Relaxed surfaces of LaIr3 (R-3m)

Miller indices refer to the conventional cell with roughly a = 5.4 Å, c = 26.6 Å. A slab's termination, or an adsorbate's site, needn't be the most stable one. Unless it was free, the lattice is the bulk crystal's, which may come from another functional.

A (0001) slab with N added as an adsorbate (18 Ir, 6 La and 1 N atoms), relaxed in RPBE with the first 15 atoms held:
25
Lattice="5.4434 0 0 0 9.4282 0 0 0 24.584" pbc="T T F"
Ir 0 9.41 6.733
La 2.722 1.523 7.236
La 0 6.32 7.331
Ir 0 1.582 8.867
Ir 1.376 3.941 8.906
Ir 4.067 3.941 8.906
Ir 2.722 6.27 8.91
Ir 1.361 8.635 8.888
Ir 4.082 8.635 8.888
La 2.722 1.571 11.042
Ir 0 3.143 10.99
La 0 6.285 11.042
Ir 2.722 7.857 10.99
Ir 0 0 11.094
Ir 2.722 4.714 11.094
Ir 0 1.555 13.221
Ir 1.361 3.943 13.207
Ir 4.083 3.943 13.207
Ir 2.722 6.301 13.176
Ir 1.378 8.641 13.182
Ir 4.065 8.641 13.182
La 0 6.304 14.76
La 2.722 1.587 14.87
Ir 0 3.157 15.376
N 0.001 3.156 17.075

A (0001) slab with N added as an adsorbate (18 Ir, 6 La and 1 N atoms), relaxed in RPBE with the first 15 atoms held:
25
Lattice="5.4434 0 0 0 9.4282 0 0 0 24.584" pbc="T T F"
Ir 0 9.41 6.733
La 2.722 1.523 7.236
La 0 6.32 7.331
Ir 0 1.582 8.867
Ir 1.376 3.941 8.906
Ir 4.067 3.941 8.906
Ir 2.722 6.27 8.91
Ir 1.361 8.635 8.888
Ir 4.082 8.635 8.888
La 2.722 1.571 11.042
Ir 0 3.143 10.99
La 0 6.285 11.042
Ir 2.722 7.857 10.99
Ir 0 0 11.094
Ir 2.722 4.714 11.094
Ir 0 1.566 13.215
Ir 1.354 3.937 13.191
Ir 4.089 3.937 13.191
Ir 2.722 6.306 13.18
Ir 1.384 8.655 13.183
Ir 4.06 8.655 13.183
La 0 6.351 14.837
La 2.722 1.611 14.878
Ir 0 3.305 15.361
N 0 4.279 16.776

A (0001) slab with O added as an adsorbate (18 Ir, 6 La and 1 O atoms), relaxed in RPBE with the first 15 atoms held:
25
Lattice="5.4434 0 0 0 9.4282 0 0 0 24.584" pbc="T T F"
Ir 0 9.41 6.733
La 2.722 1.523 7.236
La 0 6.32 7.331
Ir 0 1.582 8.867
Ir 1.376 3.941 8.906
Ir 4.067 3.941 8.906
Ir 2.722 6.27 8.91
Ir 1.361 8.635 8.888
Ir 4.082 8.635 8.888
La 2.722 1.571 11.042
Ir 0 3.143 10.99
La 0 6.285 11.042
Ir 2.722 7.857 10.99
Ir 0 0 11.094
Ir 2.722 4.714 11.094
Ir 0 1.587 13.226
Ir 1.361 3.921 13.19
Ir 4.083 3.921 13.19
Ir 2.722 6.321 13.174
Ir 1.39 8.684 13.179
Ir 4.054 8.684 13.179
La 2.722 1.64 14.855
La 0 6.362 14.903
Ir 0 3.393 15.345
O 0 4.71 16.651

A (0001) slab with O added as an adsorbate (18 Ir, 6 La and 1 O atoms), relaxed in RPBE with the first 15 atoms held:
25
Lattice="5.4434 0 0 0 9.4282 0 0 0 24.584" pbc="T T F"
Ir 0 9.41 6.733
La 2.722 1.523 7.236
La 0 6.32 7.331
Ir 0 1.582 8.867
Ir 1.376 3.941 8.906
Ir 4.067 3.941 8.906
Ir 2.722 6.27 8.91
Ir 1.361 8.635 8.888
Ir 4.082 8.635 8.888
La 2.722 1.571 11.042
Ir 0 3.143 10.99
La 0 6.285 11.042
Ir 2.722 7.857 10.99
Ir 0 0 11.094
Ir 2.722 4.714 11.094
Ir 5.44 1.58 13.229
Ir 1.342 3.942 13.207
Ir 4.1 3.939 13.206
Ir 2.718 6.302 13.177
Ir 1.379 8.648 13.177
Ir 4.064 8.651 13.178
La 5.438 6.27 14.757
La 2.72 1.638 14.867
Ir 0 3.148 15.391
O 0.002 3.101 17.158

A (0001) slab (18 Ir and 6 La atoms), relaxed in RPBE with the first 15 atoms held:
24
Lattice="5.4434 0 0 0 9.4282 0 0 0 24.584" pbc="T T F"
Ir 0 9.41 6.733
La 2.722 1.523 7.236
La 0 6.32 7.331
Ir 0 1.582 8.867
Ir 1.376 3.941 8.906
Ir 4.067 3.941 8.906
Ir 2.722 6.27 8.91
Ir 1.361 8.635 8.888
Ir 4.082 8.635 8.888
La 2.722 1.571 11.042
Ir 0 3.143 10.99
La 0 6.285 11.042
Ir 2.722 7.857 10.99
Ir 0 0 11.094
Ir 2.722 4.714 11.094
Ir 0 1.563 13.215
Ir 1.362 3.937 13.197
Ir 4.081 3.937 13.197
Ir 2.722 6.302 13.176
Ir 1.376 8.63 13.178
Ir 4.068 8.63 13.178
La 0 6.251 14.755
La 2.722 1.624 14.854
Ir 0 3.154 15.351
